Relaxed structures: P-3m1 BaMg2Sb2(10-11) on Imm2 SrSi6N8(100)

2 cells of BaMg2Sb2(10-11) on 2 of SrSi6N8(100), with [1-210] along [001]; the film is strained by +1.4% and +0.6% in the plane and −0.1% along its normal. The learned potential PET-MAD placed the film on the substrate, for up to three pairs of terminations. DFT then relaxed up to 6 Å on each side of the interface, with the rest of the substrate held and the rest of the film rigid, and the same atoms of each slab alone.

The interface (12 Ba, 24 Mg, 80 N, 24 Sb, 60 Si and 10 Sr atoms), relaxed in r2SCAN+rVV10:
210
Lattice="4.8067 0 0 0 18.5368 0 0 0 53.76" pbc="T T F"
N 0.351 4.637 6.609
N 0.351 13.905 6.609
N 3.149 2.546 7.428
Si 4.588 3.321 7.402
Si 4.583 5.946 7.408
N 3.149 6.727 7.428
N 3.149 11.814 7.428
Si 4.588 12.59 7.402
Si 4.583 15.214 7.408
N 3.149 15.996 7.428
Si 2.374 3.365 8.704
Si 2.373 5.908 8.704
Si 2.374 12.633 8.704
Si 2.373 15.176 8.704
N 0.699 2.849 8.79
N 0.699 6.42 8.794
N 0.699 12.118 8.79
N 0.699 15.688 8.794
Sr 4.745 9.264 9.067
Sr 4.745 18.533 9.067
N 3.056 2.812 10.248
N 3.056 12.08 10.248
N 3.057 6.452 10.251
N 3.057 15.721 10.251
Si 4.763 3.138 10.396
Si 4.765 6.125 10.399
N 2.616 9.266 10.428
Si 4.763 12.406 10.396
Si 4.765 15.394 10.399
N 2.616 18.535 10.428
Si 2.351 1.507 11.144
N 0.305 4.631 11.052
Si 2.351 7.758 11.144
Si 2.351 10.775 11.144
N 0.305 13.899 11.052
Si 2.351 17.027 11.144
N 0.641 1.814 11.3
N 0.641 7.451 11.303
N 0.641 11.082 11.3
N 0.641 16.72 11.303
Si 4.715 1.177 12.738
N 3.054 1.702 12.738
Sr 2.403 4.634 12.738
N 3.054 7.567 12.738
Si 4.715 8.091 12.738
Si 4.715 10.446 12.738
N 3.054 10.97 12.738
Sr 2.403 13.903 12.738
N 3.054 16.835 12.738
Si 4.715 17.359 12.738
N 0.646 1.829 14.17
N 0.646 7.439 14.17
N 0.646 11.097 14.17
N 0.646 16.708 14.17
Si 2.349 1.487 14.338
Si 2.349 7.781 14.338
Si 2.349 10.756 14.338
Si 2.349 17.05 14.338
N 0.268 4.634 14.376
N 0.268 13.903 14.376
N 2.671 0 15.032
N 2.671 9.268 15.032
Si 4.753 3.147 15.07
Si 4.753 6.121 15.07
Si 4.753 12.415 15.07
Si 4.753 15.39 15.07
N 3.05 2.805 15.239
N 3.05 6.463 15.239
N 3.05 12.074 15.239
N 3.05 15.732 15.239
Sr 0 0 16.67
N 0.65 2.933 16.67
Si 2.312 3.457 16.67
Si 2.312 5.812 16.67
N 0.65 6.336 16.67
Sr 0 9.268 16.67
N 0.65 12.201 16.67
Si 2.312 12.725 16.67
Si 2.312 15.08 16.67
N 0.65 15.604 16.67
N 3.05 2.805 18.101
N 3.05 6.463 18.101
N 3.05 12.074 18.101
N 3.05 15.732 18.101
N 2.671 0 18.307
Si 4.753 3.147 18.27
Si 4.753 6.121 18.27
N 2.671 9.268 18.307
Si 4.753 12.415 18.27
Si 4.753 15.39 18.27
Si 2.349 1.487 19.002
N 0.268 4.634 18.964
Si 2.349 7.781 19.002
Si 2.349 10.756 19.002
N 0.268 13.903 18.964
Si 2.349 17.05 19.002
N 0.646 1.829 19.17
N 0.646 7.439 19.17
N 0.646 11.097 19.17
N 0.646 16.708 19.17
Si 4.715 1.177 20.602
N 3.054 1.702 20.602
Sr 2.403 4.634 20.602
N 3.054 7.567 20.602
Si 4.715 8.091 20.602
Si 4.715 10.446 20.602
N 3.054 10.97 20.602
Sr 2.403 13.903 20.602
N 3.054 16.835 20.602
Si 4.715 17.359 20.602
N 0.699 1.789 22.045
N 0.699 7.431 22
N 0.584 16.703 22.035
N 0.585 11.066 22.066
Si 2.409 1.481 22.224
Si 2.4 7.748 22.208
Si 2.306 10.764 22.204
Si 2.305 16.998 22.187
N 0.416 4.595 22.315
N 0.207 13.87 22.309
Si 0.083 6.106 22.949
N 2.633 9.263 22.922
Si 4.622 15.374 22.943
N 2.642 18.491 22.921
Si 0.08 3.111 23.006
Si 4.634 12.382 22.991
N 2.905 15.636 23.031
N 3.189 2.74 23.143
N 3.19 6.453 23.06
N 2.922 12.091 23.101
Sr 0.061 9.149 24.241
Sr 0.121 18.488 24.201
N 0.894 6.458 24.478
Si 2.098 15.092 24.537
N 0.465 15.754 24.515
N 0.872 2.835 24.588
Si 2.525 3.423 24.624
Si 2.543 5.869 24.59
N 0.475 12.066 24.603
Si 2.111 12.707 24.563
N 3.34 6.59 25.886
N 2.779 15.796 25.877
N 3.338 2.749 25.988
N 2.828 12.032 25.95
Si 0.166 6.267 26.055
Si 4.406 15.505 26.053
Si 0.168 3.221 26.156
Si 4.462 12.466 26.157
N 0.538 4.759 26.711
N 0.05 14.01 26.657
Mg 2.203 10.642 27.288
Mg 3.283 1.258 27.39
Sb 1.2 7.943 27.864
Ba 2.89 4.93 28.112
Ba 2.19 14.209 28.128
Sb 4.297 17.096 28.184
Sb 0.886 2.128 28.475
Sb 4.663 11.426 28.575
Mg 3.781 8.851 29.25
Mg 1.733 18.123 29.361
Mg 1.417 3.039 31.065
Mg 4.003 12.353 31.106
Sb 3.832 4.463 31.701
Sb 1.605 13.735 31.743
Ba 1.446 7.032 31.895
Ba 4.014 16.281 31.888
Sb 1.523 0.362 32.156
Sb 3.926 9.63 32.156
Mg 3.925 1.795 32.983
Mg 1.521 11.064 32.983
Mg 3.928 4.853 34.532
Mg 1.524 14.122 34.532
Sb 1.524 6.284 35.357
Sb 3.927 15.553 35.357
Ba 3.926 8.905 35.597
Ba 1.522 18.173 35.597
Sb 3.926 2.261 35.839
Sb 1.523 11.529 35.839
Mg 1.521 3.694 36.666
Mg 3.925 12.962 36.666
Mg 1.524 6.752 38.215
Mg 3.928 16.02 38.215
Sb 3.927 8.183 39.04
Sb 1.524 17.451 39.04
Ba 3.926 1.535 39.28
Ba 1.522 10.804 39.28
Sb 1.523 4.159 39.522
Sb 3.926 13.428 39.522
Mg 3.925 5.593 40.349
Mg 1.521 14.861 40.349
Mg 3.928 8.65 41.898
Mg 1.524 17.919 41.898
Sb 3.927 0.813 42.722
Sb 1.524 10.081 42.722
Ba 1.522 3.434 42.962
Ba 3.926 12.702 42.962
Sb 3.928 6.055 43.227
Sb 1.524 15.323 43.227
Mg 1.526 7.5 44.029
Mg 3.929 16.769 44.029
Mg 3.933 1.387 45.527
Mg 1.53 10.656 45.527
Sb 1.529 2.745 46.431
Sb 3.932 12.014 46.431
Ba 3.933 5.312 46.659
Ba 1.529 14.58 46.659
Sb 1.531 7.949 46.889
Sb 3.935 17.218 46.889
Mg 1.53 0.088 47.212
Mg 3.933 9.356 47.212

The strained slab of P-3m1 BaMg2Sb2(10-11) alone (12 Ba, 24 Mg and 24 Sb atoms), relaxed in r2SCAN+rVV10:
60
Lattice="4.8067 0 0 0 18.5368 0 0 0 33.6" pbc="T T F"
Mg 3.932 1.083 7.041
Mg 1.529 10.351 7.041
Sb 1.528 2.493 7.339
Sb 3.932 11.762 7.339
Ba 3.932 5.106 7.595
Ba 1.529 14.374 7.595
Sb 1.529 7.675 7.793
Sb 3.933 16.943 7.793
Mg 3.932 9.041 8.707
Mg 1.529 18.309 8.707
Mg 1.528 2.947 10.209
Mg 3.932 12.215 10.21
Sb 3.932 4.384 11.019
Sb 1.529 13.653 11.019
Ba 1.528 7.011 11.277
Ba 3.932 16.279 11.278
Sb 1.528 0.353 11.519
Sb 3.932 9.621 11.519
Mg 3.93 1.786 12.346
Mg 1.527 11.054 12.346
Mg 3.933 4.844 13.895
Mg 1.53 14.112 13.895
Sb 1.529 6.275 14.72
Sb 3.932 15.543 14.72
Ba 3.931 8.896 14.96
Ba 1.528 18.164 14.96
Sb 3.932 2.251 15.202
Sb 1.528 11.519 15.202
Mg 1.527 3.684 16.029
Mg 3.93 12.953 16.029
Mg 1.53 6.742 17.578
Mg 3.933 16.011 17.578
Sb 3.932 8.173 18.403
Sb 1.529 17.442 18.403
Ba 3.931 1.526 18.642
Ba 1.528 10.794 18.642
Sb 1.528 4.15 18.884
Sb 3.932 13.418 18.884
Mg 3.93 5.583 19.712
Mg 1.527 14.851 19.712
Mg 3.933 8.641 21.261
Mg 1.53 17.909 21.261
Sb 3.932 0.803 22.085
Sb 1.529 10.072 22.085
Ba 1.528 3.424 22.325
Ba 3.931 12.693 22.325
Sb 3.933 6.045 22.59
Sb 1.529 15.313 22.59
Mg 1.531 7.491 23.392
Mg 3.934 16.759 23.392
Mg 3.939 1.378 24.89
Mg 1.535 10.646 24.89
Sb 1.534 2.736 25.794
Sb 3.938 12.004 25.794
Ba 3.938 5.302 26.022
Ba 1.534 14.57 26.022
Sb 1.536 7.94 26.252
Sb 3.94 17.208 26.252
Mg 1.535 0.078 26.575
Mg 3.938 9.347 26.575
